Relaxed structures from a DFT study of these cases:
- an O vacancy with added F near the interface of amorphous HfO2 on amorphous InGa3Zn2O8
- an O vacancy near the interface of amorphous HfO2 on amorphous InGa3Zn2O8

They can include metastable forms and reference structures, such as a clean host or a free molecule. Learned potentials proposed many of the starting structures, and made any amorphous part.

A periodic cell (FGa30Hf40In10O159Zn20, charge +1), relaxed in HSE06:
260
Lattice="11 0 0 0 11 0 0 0 25.96" pbc="T T T"
O 8.159 1.518 0.017
O 6.214 8.431 0.021
Ga 0.821 4.906 0.131
O 0.662 1.374 0.376
Ga 1.782 9.42 0.559
O 4.168 0.047 0.688
Zn 4.699 1.937 0.801
O 4.449 5.828 0.781
O 10.254 5.913 0.921
O 0.334 8.266 0.894
O 3.4 8.534 0.981
In 9.775 2.457 1.085
O 7.731 9.961 1.269
O 1.771 5.632 1.617
Zn 7.341 0.831 1.682
O 7.131 5.852 1.682
Zn 7.02 8.048 1.791
In 9.8 9.79 1.772
O 1.208 10.443 1.985
Ga 1.428 1.331 2.119
O 3.142 2.165 2.127
Zn 5.62 4.657 2.068
Ga 0.442 6.847 2.245
Ga 4.407 9.905 2.178
O 6.011 2.682 2.306
O 0.572 3.116 2.305
O 9.48 0.826 2.369
O 8.94 7.772 2.388
Zn 2.491 3.981 2.538
In 3.424 6.842 2.538
Ga 8.78 5.746 2.579
O 8.981 3.804 2.706
O 5.766 0.112 2.88
O 5.18 8.169 2.909
O 1.655 7.923 3.131
O 4.14 4.898 3.339
Zn 4.602 1.781 3.426
O 10.538 5.88 3.568
Ga 10.794 4.062 3.688
O 3.336 10.242 3.705
Zn 7.539 2.924 3.753
Ga 1.401 9.695 3.762
O 10.341 9.635 3.914
O 1.08 0.879 4.028
O 8.049 6.124 4.339
Ga 6.855 10.77 4.332
In 10.001 0.755 4.529
O 1.885 4.075 4.539
In 9.084 7.965 4.534
O 7.972 1.156 4.572
O 7.199 9.01 4.609
Ga 5.564 8.051 4.731
O 3.218 6.746 4.848
O 10.369 2.949 5.075
O 6.389 3.749 5.06
Ga 3.439 4.987 5.123
O 3.763 1.651 5.215
In 1.749 2.21 5.453
Ga 3.891 10.681 5.465
O 1.592 9.358 5.613
O 5.703 0.118 5.712
Ga 7.043 5.343 5.651
O 5.852 6.72 5.92
O 4.327 8.882 5.946
Ga 2.659 7.949 6.055
Zn 5.146 2.792 6.236
O 9.682 7.967 6.497
O 10.522 0.301 6.559
Zn 10.98 9.404 6.749
Ga 10.396 3.571 6.825
O 4.024 4.367 6.758
O 10.618 5.327 7.134
O 8.033 5.068 7.19
F 3.023 0.002 7.26
O 1.053 2.813 7.252
Ga 6.51 0.187 7.351
Zn 5.54 7.862 7.518
O 6.209 1.987 7.633
Ga 9.15 6.569 7.613
O 2.111 7.408 7.705
O 9.224 2.551 7.757
O 8.183 10.716 7.988
Ga 9.674 0.799 8.117
O 5.917 9.682 8.191
Zn 0.946 5.934 8.299
O 7.534 7.411 8.357
In 7.663 3.536 8.656
Ga 4.167 4.722 8.673
O 0.545 9.654 8.661
O 4.587 6.694 8.824
Zn 1.745 2.603 8.948
Ga 2.272 10.276 8.861
Ga 7.629 9.165 8.958
O 3.697 2.94 9.14
O 10.27 6.816 9.246
Zn 5.345 1.92 9.377
O 5.965 4.56 9.397
Ga 2.916 7.373 9.442
O 2.424 5.437 9.562
O 3.515 9.163 9.569
O 1.929 0.75 9.841
O 9.829 0.918 9.992
Ga 10.838 8.591 10.026
In 6.374 6.538 10.109
O 7.131 2.091 10.176
O 9.064 9.174 10.228
O 8.876 4.13 10.459
O 6.479 8.799 10.516
O 4.723 0.604 10.577
O 1.441 7.744 10.631
O 1.179 3.083 10.736
Ga 9.577 5.828 10.713
Ga 4.895 9.803 10.712
Zn 0.428 0.36 11
Ga 8.276 0.913 11.022
In 3.203 1.922 11.199
O 8.136 6.764 11.227
Ga 1.892 4.764 11.364
Zn 7.395 3.507 11.665
O 3.55 3.938 11.71
O 0.032 5.254 11.678
Ga 7.989 8.727 11.737
O 5.138 6.585 11.805
O 0.198 9.548 11.85
In 10.354 3.087 12.044
O 7.675 10.644 12.206
O 4.565 9.301 12.409
O 8.431 2.04 12.523
Ga 4.745 4.994 12.519
Ga 1.191 7.975 12.51
O 0.069 1.214 12.732
O 2.158 6.253 12.84
O 2.888 0.885 12.937
O 6.256 4.082 12.994
Zn 5.727 7.937 13.17
O 1.278 3.62 13.343
O 10.631 7.333 13.382
O 7.624 8.195 13.422
Zn 10.455 10.391 13.435
Zn 3.496 10.148 13.647
O 9.72 4.167 13.802
Hf 0.299 5.45 13.862
Hf 7.445 0.749 14.092
Hf 1.584 1.833 14.114
O 2.135 8.562 14.078
O 4.335 5.199 14.368
Zn 8.961 7.376 14.545
O 5.754 1.987 14.723
Hf 3.206 6.868 14.727
O 8.992 10.656 14.698
O 4.951 7.882 14.958
O 0.605 10.814 15.042
Hf 5.774 3.978 15.051
O 8.484 2.092 15.341
O 6.156 10.576 15.268
O 1.69 5.616 15.379
O 3.035 2.373 15.498
O 3.331 10.523 15.534
O 7.366 5.011 15.6
O 10.111 5.902 15.604
O 0.387 2.208 15.736
Hf 9.17 4.037 15.811
Hf 9.97 0.829 16.096
Hf 4.622 0.942 16.109
O 7.977 7.831 16.171
Hf 1.592 9.426 16.154
Hf 6.193 8.813 16.412
O 2.721 7.646 16.606
O 0.011 8.079 16.696
O 5.431 3.956 17.045
Hf 1.839 2.974 17.136
O 10.973 4.098 17.078
Hf 0.692 6.17 17.073
O 10.149 10.358 17.481
O 5.96 1.198 17.603
O 5.505 7.161 17.558
O 8.47 4.261 17.73
Hf 9.151 8.473 17.735
Hf 6.871 5.591 17.807
O 9.544 1.816 17.87
O 3.514 1.864 17.879
O 4.967 9.689 17.904
O 7.512 9.677 17.873
O 2.182 10.056 17.893
O 2.186 4.809 18.013
Hf 3.704 8.064 18.43
O 1.074 1.751 18.533
O 8.253 6.832 18.699
Hf 5.28 2.821 18.794
Hf 10.07 3.635 18.912
O 10.768 5.758 18.92
O 1.676 7.505 18.995
Hf 10.079 0.399 19.233
Hf 6.407 10.913 19.179
Hf 2.685 0.487 19.298
O 6.139 4.716 19.452
O 10.143 8.432 19.543
O 3.845 6.413 19.643
O 6.912 2.082 19.797
Hf 1.782 5.612 19.911
O 4.63 0.928 19.978
O 3.285 9.402 20.087
O 8.356 10.795 20.081
O 0.788 10.775 20.162
O 0.751 3.881 20.317
O 8.897 4.519 20.313
O 9.904 2.054 20.43
O 4.199 3.441 20.43
Hf 9.456 6.519 20.448
Hf 0.979 8.766 20.489
O 6.127 9.756 20.9
O 2.375 1.578 21.125
Hf 7.541 3.311 21.243
Hf 4.721 5.332 21.169
O 0.402 6.802 21.274
O 8.052 7.713 21.331
Hf 0.576 2.267 21.508
O 2.656 5.625 21.742
Hf 8.074 9.664 21.781
Hf 4.377 9.065 21.865
O 10.234 9.502 21.924
Hf 4.208 2.009 21.984
O 6.604 4.944 22.004
O 5.265 7.196 21.99
O 2.273 8.468 22.138
O 6.202 2.178 22.512
O 9.1 5.777 22.525
O 4.247 10.979 22.544
O 8.674 2.813 22.875
O 4.201 3.977 22.893
Hf 7.186 6.727 22.941
O 0.493 3.475 23.098
Hf 1.614 6.807 23.055
O 0.415 0.96 23.238
O 7.052 8.782 23.416
O 8.613 10.793 23.476
Hf 10.631 10.178 23.715
Hf 9.679 4.342 23.77
O 3.171 1.731 24.043
O 0.334 8.246 23.977
O 4.229 8.932 24.03
Hf 7.099 2.275 24.383
O 3.056 6.39 24.424
O 0.258 5.825 24.472
O 5.726 6.019 24.483
Hf 3.897 10.86 24.561
Hf 1.277 2.206 24.656
Hf 4.107 4.549 24.741
O 6.071 0.369 24.776
O 8.357 6.851 24.763
O 8.004 4.061 24.917
O 1.902 10.315 24.945
Hf 7.447 9.914 25.088
O 5.435 3.11 25.404
Hf 10.148 7.397 25.358
Hf 4.563 7.492 25.415
O 9.552 9.465 25.433
O 10.64 3.53 25.499
O 2.303 3.873 25.469
Zn 7.208 5.576 25.765

A periodic cell (Ga30Hf40In10O160Zn20), relaxed in r2SCAN:
260
Lattice="11 0 0 0 11 0 0 0 25.96" pbc="T T T"
O 6.24 8.419 0.027
Ga 0.833 4.892 0.161
O 0.659 1.365 0.389
Ga 1.8 9.414 0.574
O 4.154 0.001 0.693
Zn 4.726 1.886 0.775
O 4.466 5.793 0.789
O 10.281 5.886 0.921
O 0.365 8.247 0.874
O 3.406 8.506 0.99
In 9.752 2.482 1.102
O 7.736 9.937 1.309
Zn 7.351 0.84 1.705
O 1.789 5.606 1.654
O 7.135 5.9 1.71
Zn 7.059 8.022 1.812
In 9.823 9.797 1.786
O 1.198 10.441 1.998
O 3.156 2.128 2.073
Zn 5.663 4.637 2.088
Ga 1.427 1.336 2.151
O 6.03 2.656 2.245
Ga 4.395 9.895 2.226
O 0.577 3.113 2.328
Ga 0.428 6.841 2.258
O 9.447 0.842 2.381
O 9.036 7.735 2.378
Zn 2.553 3.928 2.491
O 8.842 3.768 2.556
Ga 8.817 5.661 2.6
In 3.42 6.811 2.57
O 5.769 0.101 2.871
O 5.167 8.145 2.924
O 1.647 7.928 3.122
Zn 4.645 1.819 3.392
O 4.144 4.822 3.351
O 10.584 5.805 3.582
Zn 7.606 2.919 3.769
Ga 1.396 9.699 3.79
O 3.333 10.223 3.771
Ga 0.115 4.064 3.861
O 10.319 9.673 3.928
O 1.099 0.874 4.071
O 8.084 6.115 4.338
Ga 6.858 10.756 4.322
In 10.003 0.817 4.536
In 9.114 7.963 4.527
O 7.953 1.151 4.63
O 1.893 3.884 4.616
O 7.213 8.986 4.557
Ga 5.576 8.048 4.742
O 3.141 6.639 4.843
O 10.189 3.017 5.043
O 6.427 3.757 5.03
O 3.898 1.741 5.132
Ga 3.415 4.883 5.139
Ga 7.061 5.346 5.644
O 1.477 9.211 5.595
Ga 3.889 10.678 5.568
O 5.723 0.033 5.73
In 1.879 1.886 5.735
O 5.865 6.715 5.931
Ga 2.62 7.88 6.036
O 4.299 8.814 5.97
Zn 5.192 2.8 6.201
O 9.627 8.009 6.52
O 10.619 0.378 6.568
Ga 10.366 3.594 6.79
O 4.064 4.36 6.781
Zn 10.943 9.424 6.757
O 2.821 0.232 7.011
O 10.605 5.362 7.094
O 8.03 5.07 7.2
Ga 6.569 0.204 7.334
O 1.052 2.939 7.266
Zn 5.5 7.901 7.513
O 6.245 2.005 7.613
Ga 9.143 6.584 7.616
O 2.066 7.37 7.695
O 9.248 2.556 7.784
O 8.245 10.711 7.965
Ga 9.734 0.809 8.141
O 5.934 9.722 8.211
Zn 0.942 5.875 8.294
O 7.522 7.419 8.364
In 7.656 3.537 8.648
O 0.52 9.718 8.643
Ga 2.284 10.425 8.6
Ga 4.155 4.732 8.685
O 4.569 6.729 8.826
Zn 1.704 2.631 8.962
Ga 7.639 9.177 8.96
O 3.689 2.939 9.146
O 10.272 6.828 9.242
Zn 5.332 1.893 9.329
O 5.953 4.565 9.422
Ga 2.886 7.439 9.402
O 3.465 9.246 9.436
O 2.418 5.448 9.565
O 1.93 0.774 9.802
O 9.849 0.944 10.025
Ga 10.855 8.623 9.999
In 6.366 6.558 10.1
O 7.124 2.081 10.164
O 9.067 9.19 10.237
O 8.871 4.143 10.466
O 6.462 8.808 10.522
O 4.76 0.617 10.592
O 1.441 7.764 10.626
Ga 4.84 9.802 10.63
O 1.17 3.105 10.749
Ga 9.574 5.852 10.712
Zn 0.478 0.351 10.99
Ga 8.272 0.907 11.02
In 3.211 1.928 11.173
O 8.131 6.777 11.252
Ga 1.893 4.793 11.359
Zn 7.365 3.508 11.635
O 3.544 3.95 11.72
O 0.029 5.279 11.681
Ga 7.98 8.729 11.746
O 5.127 6.602 11.803
O 0.201 9.568 11.86
In 10.333 3.092 12.011
O 7.679 10.641 12.217
O 4.467 9.273 12.332
O 8.403 2.048 12.526
Ga 4.749 5.006 12.51
Ga 1.188 8 12.505
O 0.06 1.22 12.725
O 2.153 6.275 12.842
O 2.886 0.9 12.932
O 6.265 4.095 12.989
Zn 5.686 7.977 13.138
O 1.274 3.641 13.352
O 10.616 7.357 13.385
O 7.585 8.212 13.44
Zn 10.432 10.404 13.425
Zn 3.491 10.161 13.623
O 9.709 4.174 13.796
Hf 0.284 5.465 13.859
Hf 7.44 0.763 14.083
Hf 1.573 1.852 14.098
O 2.122 8.575 14.089
O 4.331 5.209 14.367
Zn 8.949 7.393 14.535
O 5.744 1.995 14.709
Hf 3.199 6.876 14.72
O 8.982 10.657 14.703
O 4.937 7.913 14.941
Hf 5.773 3.988 15.041
O 0.593 10.821 15.037
O 8.472 2.104 15.344
O 6.149 10.583 15.259
O 1.684 5.617 15.378
O 3.03 2.383 15.495
O 3.336 10.526 15.516
O 7.363 5.03 15.592
O 10.1 5.92 15.606
O 0.374 2.218 15.733
Hf 9.167 4.048 15.805
Hf 9.962 0.836 16.099
Hf 4.613 0.956 16.1
Hf 1.585 9.439 16.14
O 7.97 7.831 16.168
Hf 6.188 8.824 16.396
O 2.712 7.644 16.609
O 0.007 8.094 16.692
O 5.424 3.95 17.034
Hf 1.835 2.985 17.131
O 10.97 4.11 17.076
Hf 0.695 6.189 17.073
O 5.49 7.166 17.541
O 10.152 10.367 17.486
O 5.957 1.2 17.599
O 8.461 4.265 17.727
Hf 9.149 8.48 17.733
Hf 6.867 5.609 17.797
O 9.528 1.82 17.877
O 3.509 1.872 17.882
O 4.966 9.695 17.905
O 7.513 9.691 17.868
O 2.182 10.078 17.881
O 2.194 4.815 18.018
Hf 3.7 8.074 18.426
O 1.062 1.768 18.535
O 8.243 6.842 18.699
Hf 5.279 2.832 18.791
Hf 10.063 3.641 18.908
O 10.76 5.77 18.914
O 1.666 7.517 18.993
Hf 10.069 0.401 19.243
Hf 6.405 10.92 19.183
Hf 2.682 0.495 19.301
O 6.114 4.747 19.436
O 10.139 8.444 19.544
O 3.847 6.439 19.655
O 6.919 2.094 19.785
Hf 1.78 5.619 19.915
O 4.631 0.928 19.981
O 3.272 9.413 20.089
O 8.348 10.801 20.094
O 0.783 10.783 20.166
O 0.743 3.893 20.32
O 8.883 4.528 20.3
O 9.882 2.065 20.444
O 4.194 3.44 20.431
Hf 9.454 6.521 20.454
Hf 0.976 8.772 20.5
O 6.12 9.751 20.907
O 2.368 1.59 21.129
Hf 4.733 5.33 21.168
Hf 7.571 3.288 21.256
O 0.4 6.802 21.276
O 8.046 7.71 21.334
Hf 0.566 2.278 21.52
O 2.658 5.615 21.744
Hf 8.069 9.663 21.8
Hf 4.368 9.053 21.869
O 10.23 9.505 21.928
Hf 4.206 2.009 21.996
O 6.619 4.925 22.001
O 5.275 7.188 22.006
O 2.275 8.463 22.147
O 6.213 2.149 22.5
O 9.112 5.766 22.515
O 4.23 10.968 22.538
O 8.693 2.81 22.891
O 4.215 3.977 22.899
Hf 7.199 6.713 22.959
O 0.492 3.485 23.105
Hf 1.622 6.791 23.07
O 0.412 0.958 23.24
O 7.094 8.765 23.455
O 8.606 10.813 23.479
Hf 10.629 10.176 23.729
Hf 9.678 4.356 23.803
O 3.171 1.725 24.043
O 0.322 8.233 23.962
O 4.242 8.916 24.037
Hf 7.117 2.236 24.381
O 3.072 6.385 24.427
O 0.277 5.815 24.48
O 5.748 6.001 24.496
Hf 3.887 10.844 24.565
Hf 1.273 2.195 24.673
O 6.036 0.354 24.768
Hf 4.125 4.533 24.76
O 8.386 6.763 24.769
O 1.884 10.301 24.941
O 8.011 4.015 24.964
Hf 7.451 9.941 25.129
O 5.448 3.076 25.381
Hf 10.159 7.387 25.367
Hf 4.581 7.483 25.441
O 9.549 9.454 25.439
O 10.652 3.518 25.503
O 2.314 3.864 25.481
Zn 7.209 5.537 25.805
O 8.172 1.399 25.931
